Relaxed crystal structures

Ti2CuN (P63/mmc), relaxed in r2SCAN+rVV10:
{"group": "P6_3/mmc", "cell": {"a": 2.95, "c": 13.04}, "sites": [["Ti", "4f", "1/3", "2/3", 0.0895], ["Cu", "2d", "1/3", "2/3", 0.75], ["N", "2a", 0, 0, 0]]}

LuCuAs2 (P4/nmm), relaxed in r2SCAN+rVV10:
{"group": "P4/nmm", "origin": 2, "cell": {"a": 3.816, "c": 9.693}, "sites": [["Lu", "2c", 0.25, 0.25, 0.2349], ["Cu", "2b", 0.75, 0.25, 0.5], ["As", "2a", 0.75, 0.25, 0], ["As", "2c", 0.25, 0.25, 0.664]]}

Ti2NbCu (P4/mmm), relaxed in r2SCAN+rVV10:
{"group": "P4/mmm", "cell": {"a": 3.188, "c": 6.163}, "sites": [["Cu", "1a", 0, 0, 0], ["Nb", "1b", 0, 0, 0.5], ["Ti", "2h", 0.5, 0.5, 0.2433]]}

Ti6RuCu3 (P4/mmm), relaxed in r2SCAN+rVV10:
{"group": "P4/mmm", "cell": {"a": 3.001, "c": 16.459}, "sites": [["Ru", "1a", 0, 0, 0], ["Ti", "2h", 0.5, 0.5, 0.0931], ["Cu", "2g", 0, 0, 0.1881], ["Ti", "2h", 0.5, 0.5, 0.2878], ["Ti", "2g", 0, 0, 0.3996], ["Cu", "1d", 0.5, 0.5, 0.5]]}

Ti6RuCu3 (P4mm), relaxed in r2SCAN+rVV10:
{"group": "P4mm", "cell": {"a": 3.046, "c": 15.777}, "sites": [["Ru", "1a", 0, 0, 0], ["Ti", "1b", 0.5, 0.5, 0.0965], ["Ti", "1a", 0, 0, 0.2099], ["Cu", "1b", 0.5, 0.5, 0.3102], ["Ti", "1a", 0, 0, 0.4136], ["Ti", "1b", 0.5, 0.5, 0.5255], ["Cu", "1a", 0, 0, 0.618], ["Cu", "1b", 0.5, 0.5, 0.6995], ["Ti", "1a", 0, 0, 0.7919], ["Ti", "1b", 0.5, 0.5, 0.9036]]}

Zr2NbCu (P4/nmm), relaxed in r2SCAN+rVV10:
{"group": "P4/nmm", "origin": 2, "cell": {"a": 3.287, "c": 13.928}, "sites": [["Nb", "2c", 0.25, 0.25, 0.0543], ["Zr", "2c", 0.25, 0.25, 0.8139], ["Cu", "2c", 0.25, 0.25, 0.3026], ["Zr", "2c", 0.25, 0.25, 0.5754]]}

Ti2NbCu (P4/nmm), relaxed in r2SCAN+rVV10:
{"group": "P4/nmm", "origin": 2, "cell": {"a": 3.194, "c": 12.326}, "sites": [["Cu", "2c", 0.25, 0.25, 0.0519], ["Ti", "2c", 0.25, 0.25, 0.8378], ["Ti", "2c", 0.25, 0.25, 0.3005], ["Nb", "2c", 0.25, 0.25, 0.5647]]}

ZrTiNbCu (P4/nmm), relaxed in r2SCAN+rVV10:
{"group": "P4/nmm", "origin": 2, "cell": {"a": 3.19, "c": 13.615}, "sites": [["Nb", "2c", 0.25, 0.25, 0.0593], ["Ti", "2c", 0.25, 0.25, 0.8191], ["Cu", "2c", 0.25, 0.25, 0.2852], ["Zr", "2c", 0.25, 0.25, 0.5799]]}

Ti2NbCu (P42/mmc), relaxed in r2SCAN+rVV10:
{"group": "P4_2/mmc", "cell": {"a": 4.98, "c": 5.039}, "sites": [["Cu", "2c", 0, 0.5, 0], ["Nb", "2e", 0, 0, 0.25], ["Ti", "4k", 0.2498, 0.5, 0.5]]}

Zr2Ti3MoCu2 (P4mm), relaxed in r2SCAN+rVV10:
{"group": "P4mm", "cell": {"a": 3.143, "c": 13.56}, "sites": [["Mo", "1a", 0, 0, 0], ["Ti", "1b", 0.5, 0.5, 0.1093], ["Cu", "1a", 0, 0, 0.2189], ["Zr", "1b", 0.5, 0.5, 0.3538], ["Zr", "1a", 0, 0, 0.517], ["Cu", "1b", 0.5, 0.5, 0.6573], ["Ti", "1a", 0, 0, 0.7598], ["Ti", "1b", 0.5, 0.5, 0.8893]]}

TiMo (Cmme), relaxed in r2SCAN+rVV10:
{"group": "Cmme", "cell": {"a": 3.138, "b": 4.603, "c": 8.911}, "sites": [["Ti", "4g", 0, 0.25, 0.1376], ["Mo", "4g", 0, 0.25, 0.6199]]}

Ti5MoCu2 (P4mm), relaxed in r2SCAN+rVV10:
{"group": "P4mm", "cell": {"a": 3.096, "c": 12.735}, "sites": [["Mo", "1a", 0, 0, 0], ["Ti", "1b", 0.5, 0.5, 0.1157], ["Cu", "1a", 0, 0, 0.2401], ["Ti", "1b", 0.5, 0.5, 0.359], ["Ti", "1a", 0, 0, 0.495], ["Cu", "1b", 0.5, 0.5, 0.6205], ["Ti", "1a", 0, 0, 0.7409], ["Ti", "1b", 0.5, 0.5, 0.8798]]}
